Relaxed structures from a DFT study of Be on In's site at the In core of the 30° Shockley partial in InP (F-43m)

They can include metastable forms and reference structures, such as a clean host or a free molecule. Learned potentials proposed many of the starting structures, and made any amorphous part.

The defect in the dipole's cell (BeIn287P288, charge +1), relaxed in r2SCAN:
576
Lattice="22.3452 -20.4671 0.9988 21.172 20.4671 -0.9253 0 0 16.707" pbc="T T T"
P 13.005 9.787 -0.403
P 27.518 9.773 -0.253
In 15.433 10.631 -0.275
In 29.926 10.604 -0.32
P 15.462 13.198 -0.253
In 17.974 3.837 -0.15
P 17.896 6.39 -0.224
P 25.153 6.373 -0.186
In 20.316 7.227 -0.188
In 27.559 7.22 -0.243
P 20.285 9.783 -0.208
In 22.7 10.627 -0.203
P 22.699 13.184 -0.168
In 17.889 14.042 -0.177
In 25.107 14.032 -0.201
P 22.84 2.973 -0.092
In 25.252 3.821 -0.106
P 17.956 16.605 -0.084
P 25.128 16.588 -0.12
In 20.385 17.469 -0.063
In 15.861 0.44 0.039
In 22.961 0.42 0.043
P 13.524 -0.483 0.142
In 20.71 -2.979 0.177
In 28.005 -2.986 0.245
In 13.55 -3.04 0.295
P 30.525 -7.232 0.397
P 32.96 -3.748 0.373
In 11.178 -6.576 0.485
In 32.943 -6.339 0.488
P 11.227 -4.059 0.494
P 8.745 -7.313 0.626
In 6.348 -3.014 0.735
In 35.398 -2.975 0.813
P 6.389 -0.449 0.87
In 4.056 0.465 0.988
P 42.939 -0.438 1.098
P 35.666 -0.407 1.191
In 40.549 0.436 1.165
P 4.402 3 1.24
In 6.857 3.828 1.303
P 6.919 6.386 1.421
In 35.878 3.932 1.519
P 9.974 -0.642 1.63
P 35.965 6.466 1.556
In 9.358 7.2 1.619
In 33.533 0.804 1.659
P 11.893 2.919 1.719
In 11.794 10.663 1.667
In 14.305 3.823 1.847
P 14.245 6.382 1.766
P 28.771 6.394 1.837
In 31.189 7.209 1.785
P 16.653 9.789 1.824
P 31.147 9.77 1.752
In 26.315 10.624 1.841
P 33.44 3.268 1.942
P 21.528 6.378 1.908
In 16.67 7.229 1.854
In 23.94 7.223 1.899
P 23.905 9.779 1.883
In 19.075 10.631 1.879
P 19.091 13.192 1.913
P 26.306 13.18 1.873
In 21.508 14.042 1.93
P 19.192 2.977 1.959
P 26.484 2.982 1.988
In 21.606 3.824 1.977
In 28.893 3.844 1.953
P 21.564 16.601 2.02
In 23.977 17.466 1.995
P 24.208 -0.433 2.13
P 31.4 -0.412 2.103
In 12.244 0.406 2.144
In 19.353 0.428 2.14
In 26.606 0.434 2.11
In 21.935 -16.613 2.241
P 16.952 -0.428 2.188
P 19.522 -17.474 2.286
P 22.005 -14.056 2.33
In 24.422 -13.206 2.338
In 22 -6.386 2.343
P 21.942 -3.83 2.269
In 17.104 -2.982 2.302
In 24.355 -2.984 2.281
In 17.2 -13.181 2.39
P 17.201 -10.631 2.423
P 24.448 -10.646 2.372
In 19.61 -9.786 2.374
In 26.868 -9.801 2.42
P 19.588 -7.231 2.359
P 26.865 -7.237 2.39
In 14.751 -6.41 2.448
P 14.711 -3.852 2.409
P 29.257 -3.819 2.368
In 31.682 -2.963 2.423
In 29.287 -6.388 2.467
In 9.963 -3.108 2.476
P 31.725 -10.689 2.565
In 12.371 -9.831 2.571
P 12.357 -7.28 2.609
P 34.159 -7.222 2.605
In 7.538 -6.448 2.715
In 36.59 -6.396 2.821
P 7.56 -3.895 2.773
In 7.821 0.424 2.8
P 36.635 -3.82 2.907
In 39.087 -3.002 3.002
P 2.965 -0.441 3.096
P 39.286 -0.44 3.22
In 0.579 0.438 3.153
In 36.929 0.496 3.298
P 8.133 2.925 3.376
P 37.092 3.031 3.559
In 10.592 3.72 3.746
P 10.584 6.306 3.73
In 34.685 7.2 3.661
Be 32.325 3.958 3.826
P 32.354 6.17 3.793
In 13.001 7.209 3.837
P 13.005 9.785 3.775
In 29.936 10.64 3.83
In 27.56 7.237 3.924
P 27.528 9.792 3.92
In 15.429 10.639 3.9
P 15.451 13.209 3.92
P 15.531 2.97 3.973
P 30.281 3.128 3.977
In 17.959 3.818 4.032
In 25.232 3.826 4.048
P 17.89 6.376 3.954
P 25.155 6.381 3.984
In 20.31 7.222 3.991
P 20.287 9.781 3.969
In 22.703 10.631 3.975
P 22.715 13.192 4.009
In 17.88 14.044 4
In 25.127 14.048 3.975
In 30.179 0.589 4.146
P 22.83 2.973 4.072
P 17.935 16.606 4.091
P 25.189 16.61 4.055
In 20.362 17.464 4.113
P 20.591 -0.438 4.214
P 27.833 -0.404 4.219
In 15.664 0.424 4.239
In 22.984 0.422 4.2
P 23.123 -17.473 4.329
In 25.547 -16.614 4.336
In 18.332 -16.599 4.382
P 25.625 -14.057 4.431
In 20.801 -13.195 4.424
P 23.221 -7.229 4.438
In 18.369 -6.403 4.449
P 18.32 -3.846 4.382
P 25.597 -3.82 4.387
In 20.722 -2.99 4.35
In 28.018 -2.961 4.432
P 13.224 -0.438 4.369
P 18.39 -14.045 4.466
In 28.051 -13.214 4.501
P 28.087 -10.65 4.519
P 20.818 -10.637 4.46
In 15.975 -9.827 4.522
In 23.233 -9.789 4.456
P 15.967 -7.269 4.517
In 25.64 -6.383 4.467
In 13.477 -2.99 4.475
P 13.578 -10.711 4.617
In 30.514 -9.807 4.634
P 30.525 -7.231 4.576
P 32.967 -3.758 4.571
In 11.115 -6.366 4.668
In 32.945 -6.349 4.672
P 11.059 -3.773 4.686
P 8.737 -7.272 4.794
In 6.436 -3.007 4.904
In 35.405 -2.973 4.999
P 6.732 -0.445 4.994
In 4.287 0.424 5.131
P 42.852 -0.44 5.272
In 40.466 0.442 5.338
P 35.656 -0.404 5.36
P 4.44 2.979 5.407
In 6.881 3.811 5.461
P 33.414 3.275 5.64
In 35.877 3.93 5.647
P 6.93 6.375 5.584
P 35.964 6.464 5.732
In 33.505 0.798 5.808
In 9.363 7.199 5.788
In 31.184 7.214 5.817
In 11.795 10.663 5.845
P 11.843 2.884 5.927
P 14.231 6.359 5.948
P 31.143 9.773 5.886
In 14.277 3.793 6.036
In 28.869 3.849 5.995
P 28.769 6.399 6.004
In 16.659 7.218 6.029
P 16.648 9.782 5.995
In 26.314 10.617 6.015
P 19.2 2.976 6.133
P 26.466 2.983 6.126
P 21.531 6.376 6.083
In 23.943 7.22 6.072
P 23.905 9.776 6.06
In 19.072 10.627 6.053
P 19.091 13.189 6.082
P 26.3 13.172 6.056
In 21.509 14.043 6.101
In 21.613 3.822 6.152
P 21.568 16.603 6.182
In 23.981 17.475 6.15
P 16.974 -0.437 6.285
P 24.174 -0.438 6.306
P 31.383 -0.415 6.263
In 19.369 0.426 6.275
In 26.561 0.434 6.275
In 21.917 -16.611 6.421
P 19.5 -17.473 6.463
P 21.996 -14.054 6.507
In 24.412 -13.199 6.516
P 24.444 -10.641 6.548
P 19.584 -7.233 6.542
In 21.996 -6.39 6.522
P 14.712 -3.862 6.533
P 21.935 -3.834 6.452
In 17.103 -2.99 6.456
In 24.347 -2.988 6.457
In 17.197 -13.18 6.566
P 17.199 -10.63 6.607
In 19.608 -9.787 6.552
In 26.866 -9.8 6.599
P 26.864 -7.236 6.567
In 14.756 -6.418 6.601
In 29.286 -6.387 6.647
P 29.256 -3.817 6.55
In 31.683 -2.964 6.619
In 12.106 0.399 6.565
P 31.727 -10.691 6.739
In 12.37 -9.838 6.69
P 12.36 -7.288 6.693
P 34.159 -7.226 6.787
In 7.532 -6.463 6.902
In 9.928 -3.107 6.915
In 36.587 -6.389 7.002
P 7.53 -3.914 6.994
P 36.628 -3.817 7.097
In 39.078 -2.995 7.184
P 2.987 -0.428 7.18
In 7.681 0.441 7.228
In 0.59 0.437 7.261
P 39.25 -0.434 7.411
In 36.871 0.475 7.535
P 8.088 2.961 7.579
P 9.932 -0.633 7.74
P 37.039 3.023 7.718
In 34.759 7.294 7.838
In 10.561 3.739 7.943
In 32.353 3.937 7.906
P 10.575 6.319 7.909
P 32.35 6.476 7.953
In 12.997 7.211 8.014
P 13.006 9.786 7.953
In 29.927 10.603 7.988
P 15.561 2.975 8.146
P 29.997 3.013 8.135
P 17.897 6.389 8.129
In 27.559 7.218 8.099
P 20.285 9.783 8.145
P 27.519 9.772 8.096
In 15.432 10.636 8.073
P 15.459 13.204 8.09
P 22.836 2.971 8.248
In 17.976 3.836 8.203
In 25.247 3.82 8.217
P 25.153 6.373 8.162
In 20.318 7.227 8.166
In 22.701 10.626 8.152
P 22.698 13.184 8.186
In 17.888 14.044 8.171
In 25.107 14.031 8.152
P 25.128 16.588 8.233
In 30.114 0.478 8.308
P 17.954 16.606 8.257
In 20.382 17.472 8.284
P 20.551 -0.428 8.398
P 27.753 -0.445 8.372
In 15.864 0.44 8.392
In 22.957 0.418 8.384
P 23.127 -17.476 8.492
In 25.554 -16.618 8.494
In 20.708 -2.981 8.527
P 13.525 -0.483 8.494
In 18.289 -16.609 8.554
P 18.38 -14.055 8.642
P 25.627 -14.061 8.596
In 20.791 -13.205 8.603
P 20.813 -10.647 8.636
In 23.227 -9.8 8.635
P 23.212 -7.243 8.614
In 18.365 -6.386 8.627
In 25.629 -6.4 8.644
P 18.301 -3.829 8.56
P 25.573 -3.843 8.562
In 13.55 -3.04 8.645
In 27.987 -2.988 8.61
In 28.057 -13.228 8.667
P 28.088 -10.661 8.693
In 15.984 -9.788 8.701
P 15.958 -7.233 8.698
P 13.574 -10.62 8.795
In 30.514 -9.813 8.809
P 30.525 -7.236 8.753
In 11.178 -6.577 8.832
P 11.228 -4.059 8.845
P 32.977 -3.758 8.753
In 32.944 -6.344 8.85
P 8.745 -7.315 8.962
In 6.348 -3.015 9.088
In 35.415 -2.926 9.193
P 6.388 -0.45 9.221
In 4.054 0.464 9.338
P 42.923 -0.433 9.43
In 40.526 0.433 9.485
P 35.588 -0.384 9.579
P 4.4 2.999 9.594
In 6.855 3.827 9.657
P 6.918 6.384 9.774
In 35.907 3.899 9.861
P 35.967 6.444 9.906
P 9.974 -0.643 9.984
P 33.501 3.135 10.012
In 9.357 7.198 9.973
In 11.793 10.662 10.023
P 11.895 2.918 10.073
P 14.246 6.381 10.121
In 31.149 7.285 10.059
P 31.136 9.828 10.083
In 14.307 3.823 10.202
P 28.766 6.389 10.189
In 16.67 7.23 10.206
P 16.652 9.79 10.173
P 23.909 9.777 10.236
In 19.075 10.633 10.232
In 26.319 10.622 10.192
P 26.308 13.178 10.225
P 19.199 2.978 10.312
P 26.437 2.969 10.325
In 21.615 3.821 10.328
In 28.831 3.834 10.257
P 21.532 6.377 10.261
In 23.945 7.22 10.252
P 19.089 13.193 10.263
In 21.507 14.044 10.282
In 23.974 17.467 10.346
P 31.26 -0.457 10.379
P 21.56 16.604 10.369
P 16.958 -0.424 10.542
P 24.175 -0.444 10.481
In 12.245 0.406 10.497
In 19.361 0.429 10.494
In 26.567 0.419 10.46
P 19.495 -17.477 10.623
In 21.913 -16.619 10.587
P 21.929 -3.837 10.621
In 24.34 -2.994 10.633
P 21.996 -14.063 10.681
In 17.197 -13.185 10.744
In 24.414 -13.215 10.691
P 24.44 -10.656 10.724
In 19.609 -9.791 10.726
P 26.852 -7.254 10.743
P 19.583 -7.236 10.711
In 21.994 -6.392 10.695
P 29.228 -3.848 10.724
In 17.107 -2.978 10.654
In 33.496 0.679 10.682
P 17.201 -10.634 10.776
In 26.861 -9.815 10.772
In 14.754 -6.402 10.799
In 29.272 -6.407 10.822
P 14.713 -3.845 10.761
In 9.963 -3.11 10.827
In 31.641 -2.961 10.769
P 31.725 -10.692 10.919
In 12.377 -9.816 10.917
P 12.359 -7.267 10.96
P 34.162 -7.226 10.963
In 7.542 -6.455 11.06
P 7.562 -3.9 11.124
In 36.595 -6.402 11.172
In 7.819 0.422 11.154
P 36.656 -3.838 11.256
In 39.103 -3.007 11.355
P 2.958 -0.439 11.442
In 0.569 0.437 11.491
P 39.352 -0.456 11.565
In 36.968 0.39 11.652
P 8.132 2.923 11.729
P 37.082 2.966 11.909
In 34.775 7.276 12.013
In 10.591 3.719 12.1
P 10.583 6.304 12.084
P 13.005 9.783 12.13
In 32.382 3.984 12.171
P 32.351 6.509 12.152
In 13 7.207 12.191
In 29.931 10.65 12.187
P 15.536 2.971 12.327
P 30.042 2.967 12.334
P 17.892 6.377 12.307
P 25.159 6.378 12.341
In 20.313 7.222 12.344
In 27.563 7.235 12.282
P 20.288 9.782 12.322
P 27.529 9.789 12.275
In 15.43 10.633 12.253
In 22.705 10.631 12.328
P 15.454 13.2 12.272
In 25.127 14.048 12.328
P 22.83 2.971 12.431
In 17.965 3.819 12.386
In 25.232 3.823 12.41
P 22.715 13.193 12.361
In 17.881 14.039 12.355
P 17.941 16.599 12.449
P 25.187 16.611 12.407
In 30.128 0.395 12.512
In 20.364 17.464 12.468
P 27.744 -0.455 12.579
P 20.594 -0.434 12.574
In 15.669 0.426 12.593
In 22.989 0.421 12.567
P 23.109 -17.473 12.675
In 18.305 -16.62 12.734
In 25.537 -16.617 12.686
P 18.323 -3.837 12.736
P 25.563 -3.85 12.74
In 20.724 -2.986 12.706
P 13.227 -0.435 12.723
P 18.385 -14.06 12.818
P 25.622 -14.06 12.784
In 20.794 -13.206 12.777
P 20.811 -10.647 12.813
In 23.225 -9.802 12.81
P 23.207 -7.244 12.791
In 18.38 -6.391 12.803
In 25.625 -6.406 12.82
In 13.478 -2.986 12.829
In 27.978 -2.999 12.785
In 28.048 -13.216 12.854
P 28.087 -10.653 12.872
In 16.003 -9.794 12.876
P 15.978 -7.244 12.871
P 30.53 -7.231 12.927
P 32.986 -3.735 12.907
P 13.604 -10.651 12.972
In 30.515 -9.806 12.987
In 11.116 -6.36 13.022
In 32.947 -6.324 13.019
P 11.06 -3.768 13.04
P 8.737 -7.264 13.148
In 6.436 -3.013 13.256
P 6.727 -0.449 13.347
In 35.453 -2.974 13.354
In 4.28 0.422 13.482
In 33.597 0.675 13.495
P 42.877 -0.443 13.628
In 40.496 0.437 13.692
P 35.839 -0.469 13.79
P 4.436 2.978 13.757
In 6.878 3.811 13.813
P 6.929 6.374 13.937
In 35.946 3.909 14.02
P 35.98 6.452 14.087
In 9.361 7.199 14.141
In 11.792 10.666 14.196
P 11.843 2.884 14.28
P 33.562 3.113 14.261
P 14.232 6.358 14.302
In 31.149 7.287 14.265
P 31.135 9.829 14.269
In 14.277 3.792 14.389
In 28.836 3.833 14.41
P 21.533 6.377 14.438
P 28.766 6.388 14.366
In 16.659 7.217 14.382
In 23.945 7.219 14.429
P 16.648 9.78 14.35
P 23.907 9.775 14.414
In 19.072 10.626 14.407
In 26.316 10.618 14.372
P 19.092 13.188 14.439
P 26.3 13.172 14.409
P 19.204 2.979 14.49
P 26.441 2.97 14.507
In 21.619 3.823 14.513
In 21.509 14.043 14.454
P 21.568 16.603 14.539
In 23.981 17.475 14.506
P 16.977 -0.434 14.641
P 31.494 -0.374 14.593
In 19.372 0.428 14.634
P 24.178 -0.441 14.68
In 26.571 0.42 14.661
P 19.491 -17.474 14.819
In 21.908 -16.613 14.774
P 21.932 -3.835 14.809
In 17.106 -2.986 14.812
In 24.343 -2.993 14.816
P 21.995 -14.057 14.86
In 17.209 -13.18 14.92
In 24.411 -13.201 14.87
P 24.443 -10.643 14.901
In 19.613 -9.787 14.908
P 19.585 -7.232 14.897
P 26.865 -7.239 14.92
In 21.996 -6.391 14.877
P 14.714 -3.855 14.888
P 29.259 -3.821 14.891
In 31.673 -2.909 14.925
In 12.105 0.399 14.918
P 17.205 -10.629 14.961
In 26.866 -9.802 14.952
P 12.362 -7.274 15.049
In 14.76 -6.409 14.957
In 29.287 -6.387 14.993
P 31.726 -10.691 15.093
In 12.377 -9.822 15.053
P 34.159 -7.222 15.134
In 7.535 -6.469 15.264
In 9.928 -3.108 15.27
In 36.594 -6.411 15.361
P 7.53 -3.918 15.35
P 36.65 -3.848 15.455
In 39.091 -2.998 15.544
P 2.99 -0.428 15.539
In 0.594 0.437 15.625
In 7.678 0.439 15.58
P 39.333 -0.445 15.79
In 36.973 0.482 15.864
P 8.087 2.96 15.93
P 9.931 -0.633 16.093
P 37.07 3.024 16.121
In 34.766 7.297 16.186
In 10.56 3.739 16.295
P 10.574 6.319 16.262
P 32.364 6.465 16.336
In 32.391 3.924 16.393
In 12.996 7.212 16.367
P 15.56 2.975 16.5
P 30.026 3.01 16.52
In 30.206 0.471 16.633
P 27.828 -0.436 16.746
P 23.128 -17.474 16.844
In 25.555 -16.617 16.846
P 20.554 -0.426 16.758
In 18.313 -16.605 16.931
P 25.628 -14.059 16.95
P 18.303 -3.827 16.916
P 25.586 -3.835 16.916
P 18.39 -14.05 17
In 20.8 -13.2 16.958
In 28.057 -13.226 17.021
P 28.089 -10.658 17.047
P 20.818 -10.642 16.992
In 23.232 -9.795 16.99
P 23.219 -7.237 16.969
In 18.367 -6.384 16.982
In 25.637 -6.394 16.996
P 13.577 -10.619 17.15
In 15.987 -9.787 17.053
P 15.959 -7.232 17.052
In 30.514 -9.809 17.162
